Relaxed surfaces of TaNiPtTe2 (Pnma)

Miller indices refer to the conventional cell with roughly a = 6.6 Å, b = 3.7 Å, c = 17.4 Å. A slab's termination, or an adsorbate's site, needn't be the most stable one. Unless it was free, the lattice is the bulk crystal's, which may come from another functional.

A (001) slab (4 Ni, 4 Pt, 4 Ta and 8 Te atoms), relaxed in r2SCAN+rVV10:
20
Lattice="3.5994 0 0 0 6.7174 0 0 0 29.0821" pbc="T T F"
Te 0.9 6.011 7.435
Te 2.7 2.87 7.594
Pt 0.9 1.418 9.032
Ni 0.9 4.046 8.967
Ta 2.7 6.057 9.722
Ta 2.7 2.696 10.648
Ni 0.9 0.682 11.417
Pt 0.9 4.776 11.358
Te 2.7 6.236 12.787
Te 0.9 2.648 12.941
Te 2.7 4.07 16.141
Te 0.9 0.482 16.295
Pt 2.7 1.942 17.724
Ni 2.7 6.036 17.665
Ta 0.9 4.022 18.434
Ta 0.9 0.66 19.36
Pt 2.7 5.3 20.05
Ni 2.7 2.672 20.116
Te 0.9 3.848 21.488
Te 2.7 0.707 21.647
